Relaxed structures: Sr2CuO2At

In Sr2CuO2At, one Cu atom in 4 was replaced by Co, Ni or Cd. All runs used one cell of 24 atoms, in which the atoms and the lattice relaxed.

Sr2CuO2At (R-3m), relaxed in r2SCAN:
{"group": "R-3m", "cell": {"a": 4.129, "c": 30.054}, "sites": [["At", "3b", 0, 0, 0.5], ["Cu", "3a", 0, 0, 0], ["O", "6c", 0, 0, 0.0596], ["Sr", "6c", 0, 0, 0.2541]]}

Sr2CuO2At (R-3m), relaxed in PBEsol:
{"group": "R-3m", "cell": {"a": 4.083, "c": 29.808}, "sites": [["At", "3b", 0, 0, 0.5], ["Cu", "3a", 0, 0, 0], ["O", "6c", 0, 0, 0.06], ["Sr", "6c", 0, 0, 0.2537]]}

Sr2CuO2At (R-3m), relaxed in r2SCAN+rVV10:
{"group": "R-3m", "cell": {"a": 4.108, "c": 29.841}, "sites": [["At", "3b", 0, 0, 0.5], ["Cu", "3a", 0, 0, 0], ["O", "6c", 0, 0, 0.06], ["Sr", "6c", 0, 0, 0.2537]]}

Co substituting for Cu in Sr2CuO2At (R-3m), 1 in 4, spin-polarized, relaxed in r2SCAN:
{"group": "R-3m", "cell": {"a": 8.281, "c": 29.915}, "sites": [["At", "3b", 0, 0, 0.5], ["At", "9d", 0, 0.5, 0.5], ["Co", "3a", 0, 0, 0], ["Cu", "9e", 0, 0.5, 0], ["O", "6c", 0, 0, 0.0591], ["O", "18h", 0.0005, 0.5002, 0.0599], ["Sr", "6c", 0, 0, 0.2542], ["Sr", "18h", 0.0016, 0.5008, 0.2544]]}

Co substituting for Cu in Sr2CuO2At (R-3m), 1 in 4, spin-polarized, relaxed in PBEsol:
{"group": "R-3m", "cell": {"a": 8.2, "c": 29.548}, "sites": [["At", "3b", 0, 0, 0.5], ["At", "9d", 0, 0.5, 0.5], ["Co", "3a", 0, 0, 0], ["Cu", "9e", 0, 0.5, 0], ["O", "6c", 0, 0, 0.0588], ["O", "18h", 0.0006, 0.5003, 0.0605], ["Sr", "6c", 0, 0, 0.2539], ["Sr", "18h", 0.002, 0.501, 0.2545]]}

Co substituting for Cu in Sr2CuO2At (R-3m), 1 in 4, spin-polarized, relaxed in r2SCAN+rVV10:
{"group": "R-3m", "cell": {"a": 8.238, "c": 29.702}, "sites": [["At", "3b", 0, 0, 0.5], ["At", "9d", 0, 0.5, 0.5], ["Co", "3a", 0, 0, 0], ["Cu", "9e", 0, 0.5, 0], ["O", "6c", 0, 0, 0.0594], ["O", "18h", 0.0005, 0.5002, 0.0603], ["Sr", "6c", 0, 0, 0.2539], ["Sr", "18h", 0.0015, 0.5008, 0.2541]]}

Ni substituting for Cu in Sr2CuO2At (R-3m), 1 in 4, spin-polarized, relaxed in r2SCAN:
{"group": "R-3m", "cell": {"a": 8.277, "c": 29.904}, "sites": [["At", "3b", 0, 0, 0.5], ["At", "9d", 0, 0.5, 0.5], ["Cu", "9e", 0, 0.5, 0], ["Ni", "3a", 0, 0, 0], ["O", "6c", 0, 0, 0.0589], ["O", "18h", 0.0002, 0.5001, 0.0599], ["Sr", "6c", 0, 0, 0.2541], ["Sr", "18h", 0.001, 0.5005, 0.2545]]}

Ni substituting for Cu in Sr2CuO2At (R-3m), 1 in 4, spin-polarized, relaxed in PBEsol:
{"group": "R-3m", "cell": {"a": 8.186, "c": 29.633}, "sites": [["At", "3b", 0, 0, 0.5], ["At", "9d", 0, 0.5, 0.5], ["Cu", "9e", 0, 0.5, 0], ["Ni", "3a", 0, 0, 0], ["O", "6c", 0, 0, 0.0592], ["O", "18h", 0.0003, 0.5001, 0.0603], ["Sr", "6c", 0, 0, 0.2538], ["Sr", "18h", 0.001, 0.5005, 0.2542]]}

Ni substituting for Cu in Sr2CuO2At (R-3m), 1 in 4, spin-polarized, relaxed in r2SCAN+rVV10:
{"group": "R-3m", "cell": {"a": 8.233, "c": 29.694}, "sites": [["At", "3b", 0, 0, 0.5], ["At", "9d", 0, 0.5, 0.5], ["Cu", "9e", 0, 0.5, 0], ["Ni", "3a", 0, 0, 0], ["O", "6c", 0, 0, 0.0593], ["O", "18h", 0.0002, 0.5001, 0.0602], ["Sr", "6c", 0, 0, 0.2537], ["Sr", "18h", 0.0009, 0.5005, 0.2542]]}

Cd substituting for Cu in Sr2CuO2At (R-3m), 1 in 4, spin-polarized, relaxed in r2SCAN:
{"group": "R-3m", "cell": {"a": 8.233, "c": 30.795}, "sites": [["At", "3b", 0, 0, 0.5], ["At", "9d", 0, 0.5, 0.5], ["Cd", "3a", 0, 0, 0], ["Cu", "9e", 0, 0.5, 0], ["O", "6c", 0, 0, 0.0687], ["O", "18h", 0.0015, 0.5007, 0.0587], ["Sr", "6c", 0, 0, 0.2552], ["Sr", "18h", 0.0045, 0.5023, 0.2514]]}

Cd substituting for Cu in Sr2CuO2At (R-3m), 1 in 4, spin-polarized, relaxed in PBEsol:
{"group": "R-3m", "cell": {"a": 8.143, "c": 30.501}, "sites": [["At", "3b", 0, 0, 0.5], ["At", "9d", 0, 0.5, 0.5], ["Cd", "3a", 0, 0, 0], ["Cu", "9e", 0, 0.5, 0], ["O", "6c", 0, 0, 0.0686], ["O", "18h", 0.0014, 0.5007, 0.0591], ["Sr", "6c", 0, 0, 0.2547], ["Sr", "18h", 0.005, 0.5025, 0.2512]]}

Cd substituting for Cu in Sr2CuO2At (R-3m), 1 in 4, spin-polarized, relaxed in r2SCAN+rVV10:
{"group": "R-3m", "cell": {"a": 8.191, "c": 30.575}, "sites": [["At", "3b", 0, 0, 0.5], ["At", "9d", 0, 0.5, 0.5], ["Cd", "3a", 0, 0, 0], ["Cu", "9e", 0, 0.5, 0], ["O", "6c", 0, 0, 0.069], ["O", "18h", 0.0014, 0.5007, 0.0591], ["Sr", "6c", 0, 0, 0.2547], ["Sr", "18h", 0.0046, 0.5023, 0.2511]]}
